Relaxed structures: Pm-3m HfRu(110) on P63/mmc Hf2S(0001)

4 cells of HfRu(110) on 6 of Hf2S(0001), with [001] along [11-20]; the film is strained by +4.5% and −4.0% in the plane and +0.6% along its normal. The learned potential PET-MAD placed the film on the substrate, for up to three pairs of terminations. DFT then relaxed up to 6 Å on each side of the interface, with the rest of the substrate held and the rest of the film rigid, and the same atoms of each slab alone.

The interface (48 Hf, 24 Ru and 12 S atoms), relaxed in r2SCAN+rVV10:
84
Lattice="3.3657 0 0 0 17.489 0 0 0 38.4" pbc="T T F"
S 1.681 2.911 7.245
S 3.364 5.826 7.245
S 1.681 8.741 7.245
S 3.364 11.655 7.245
S 1.681 14.57 7.245
S 3.364 17.485 7.245
Hf 0.001 1.94 8.779
Hf 1.684 4.855 8.779
Hf 0.001 7.77 8.779
Hf 1.684 10.685 8.779
Hf 0.001 13.6 8.779
Hf 1.684 16.515 8.779
Hf 1.683 0.971 11.189
Hf 0 3.886 11.189
Hf 1.683 6.801 11.189
Hf 0 9.716 11.189
Hf 1.683 12.631 11.189
Hf 0 15.545 11.189
S 1.643 2.887 12.942
S 3.347 5.83 12.922
S 0.041 11.632 12.941
S 1.703 14.575 12.922
S 3.364 0.019 12.972
S 1.686 8.763 12.972
Hf 3.276 3.873 14.656
Hf 1.649 6.795 14.662
Hf 1.776 12.617 14.656
Hf 0.036 15.539 14.663
Hf 1.676 0.97 14.774
Hf 0.007 9.715 14.773
Hf 1.434 4.886 16.968
Hf 0.253 13.627 16.968
Hf 3.263 7.569 17.145
Hf 1.791 16.312 17.145
Hf 3.358 2.155 17.203
Hf 1.688 10.894 17.203
Hf 2.866 5.078 19.524
Hf 2.192 13.823 19.526
Hf 2.352 0.663 19.597
Ru 1.019 2.889 19.58
Ru 1.105 7.252 19.572
Hf 2.708 9.408 19.597
Ru 0.673 11.634 19.581
Ru 0.588 15.996 19.573
Hf 2.57 2.895 21.843
Hf 2.489 11.639 21.843
Ru 0.804 0.695 21.88
Ru 0.934 5.073 21.879
Hf 2.608 7.238 21.863
Ru 0.89 9.439 21.881
Ru 0.76 13.818 21.88
Hf 2.452 15.983 21.863
Hf 2.517 0.699 24.161
Ru 0.861 2.884 24.157
Hf 2.564 5.067 24.165
Ru 0.878 7.256 24.164
Hf 2.544 9.444 24.16
Ru 0.833 11.628 24.157
Hf 2.496 13.812 24.166
Ru 0.816 16 24.165
Ru 0.848 0.699 26.449
Hf 2.53 2.885 26.449
Ru 0.848 5.071 26.449
Hf 2.53 7.257 26.449
Ru 0.848 9.443 26.449
Hf 2.53 11.629 26.449
Ru 0.848 13.815 26.449
Hf 2.53 16.001 26.449
Ru 0.848 2.884 28.738
Ru 0.848 7.256 28.738
Ru 0.848 11.628 28.738
Ru 0.848 16 28.738
Hf 2.534 0.699 28.794
Hf 2.534 5.071 28.794
Hf 2.534 9.443 28.794
Hf 2.534 13.815 28.794
Ru 0.854 0.696 30.89
Ru 0.854 5.068 30.89
Ru 0.854 9.44 30.89
Ru 0.854 13.812 30.89
Hf 2.536 2.885 31.114
Hf 2.536 7.257 31.114
Hf 2.536 11.63 31.114
Hf 2.536 16.002 31.114

The strained slab of Pm-3m HfRu(110) alone (24 Hf and 24 Ru atoms), relaxed in r2SCAN+rVV10:
48
Lattice="3.3657 0 0 0 17.489 0 0 0 25.6" pbc="T T F"
Hf 2.535 0.679 7.035
Hf 2.535 5.052 7.035
Hf 2.535 9.424 7.035
Hf 2.535 13.796 7.035
Ru 0.852 2.865 7.261
Ru 0.852 7.237 7.261
Ru 0.852 11.609 7.261
Ru 0.852 15.982 7.261
Hf 2.533 2.866 9.339
Hf 2.533 7.238 9.339
Hf 2.533 11.61 9.339
Hf 2.533 15.982 9.339
Ru 0.85 0.679 9.406
Ru 0.85 5.052 9.406
Ru 0.85 9.424 9.406
Ru 0.85 13.796 9.406
Hf 2.533 0.68 11.659
Ru 0.85 2.866 11.68
Hf 2.533 5.052 11.659
Ru 0.85 7.238 11.68
Hf 2.533 9.425 11.659
Ru 0.85 11.61 11.68
Hf 2.533 13.797 11.659
Ru 0.85 15.983 11.68
Ru 0.85 0.68 13.949
Hf 2.533 2.867 13.949
Ru 0.85 5.053 13.949
Hf 2.533 7.239 13.949
Ru 0.85 9.425 13.949
Hf 2.533 11.611 13.949
Ru 0.85 13.797 13.949
Hf 2.533 15.983 13.949
Ru 0.85 2.865 16.239
Ru 0.85 7.238 16.239
Ru 0.85 11.61 16.239
Ru 0.85 15.982 16.239
Hf 2.536 0.68 16.294
Hf 2.536 5.053 16.294
Hf 2.536 9.425 16.294
Hf 2.536 13.797 16.294
Ru 0.857 0.678 18.391
Ru 0.857 5.05 18.391
Ru 0.857 9.422 18.391
Ru 0.857 13.794 18.391
Hf 2.539 2.867 18.615
Hf 2.539 7.239 18.615
Hf 2.539 11.611 18.615
Hf 2.539 15.984 18.615

The interface (48 Hf, 24 Ru and 12 S atoms), relaxed in r2SCAN+rVV10:
84
Lattice="3.3657 0 0 0 17.489 0 0 0 38.4" pbc="T T F"
Hf 1.683 0.972 7.424
Hf 0 3.887 7.424
Hf 1.683 6.802 7.424
Hf 0 9.717 7.424
Hf 1.683 12.632 7.424
Hf 0 15.546 7.424
Hf 0.003 1.942 9.728
Hf 1.685 4.857 9.728
Hf 0.003 7.772 9.728
Hf 1.685 10.687 9.728
Hf 0.003 13.602 9.728
Hf 1.685 16.517 9.728
S 1.683 2.913 11.495
S 0 5.828 11.495
S 1.683 8.743 11.495
S 0 11.657 11.495
S 1.683 14.572 11.495
S 0 17.487 11.495
Hf 1.683 4.87 13.224
Hf 0.001 7.773 13.246
Hf 0 1.933 13.25
Hf 1.683 10.715 13.26
Hf 0 13.603 13.324
Hf 1.682 16.473 13.336
Hf 0.001 3.932 15.543
Hf 1.685 0.948 15.589
Hf 1.685 6.792 15.597
Hf 0.001 9.731 15.558
Hf 1.685 12.631 15.689
Hf 3.363 15.528 15.782
S 1.684 2.912 17.085
S 1.685 8.764 17.132
S 0.002 5.856 17.267
S 0.005 0.153 17.445
S 0.006 11.56 17.412
S 1.674 14.485 17.511
Hf 1.695 12.367 19.303
Hf 1.696 16.701 19.28
Hf 1.695 7.861 19.442
Hf 1.695 3.597 19.465
Ru 0.013 10.106 19.59
Ru 0.012 1.42 19.691
Ru 0.011 5.736 19.662
Ru 0.021 14.538 19.663
Hf 1.696 1.349 21.745
Hf 1.696 10.162 21.685
Hf 1.695 14.52 21.737
Ru 0.013 3.566 21.837
Hf 1.696 5.754 21.818
Ru 0.013 7.957 21.798
Ru 0.012 12.326 21.755
Ru 0.012 16.683 21.786
Hf 1.696 12.314 24.038
Ru 0.013 1.374 24.094
Hf 1.696 3.55 24.064
Ru 0.013 5.767 24.096
Hf 1.696 7.978 24.052
Ru 0.013 10.144 24.068
Ru 0.013 14.498 24.077
Hf 1.696 16.686 24.056
Hf 1.696 1.387 26.348
Ru 0.013 3.574 26.348
Hf 1.696 5.76 26.348
Ru 0.013 7.946 26.348
Hf 1.696 10.132 26.348
Ru 0.013 12.318 26.348
Hf 1.696 14.504 26.348
Ru 0.013 16.69 26.348
Ru 0.013 1.387 28.638
Ru 0.013 5.759 28.638
Ru 0.013 10.131 28.638
Ru 0.013 14.503 28.638
Hf 1.699 3.574 28.693
Hf 1.699 7.946 28.693
Hf 1.699 12.318 28.693
Hf 1.699 16.69 28.693
Ru 0.02 3.571 30.79
Ru 0.02 7.943 30.79
Ru 0.02 12.315 30.79
Ru 0.02 16.688 30.79
Hf 1.702 1.388 31.014
Hf 1.702 5.76 31.014
Hf 1.702 10.132 31.014
Hf 1.702 14.505 31.014
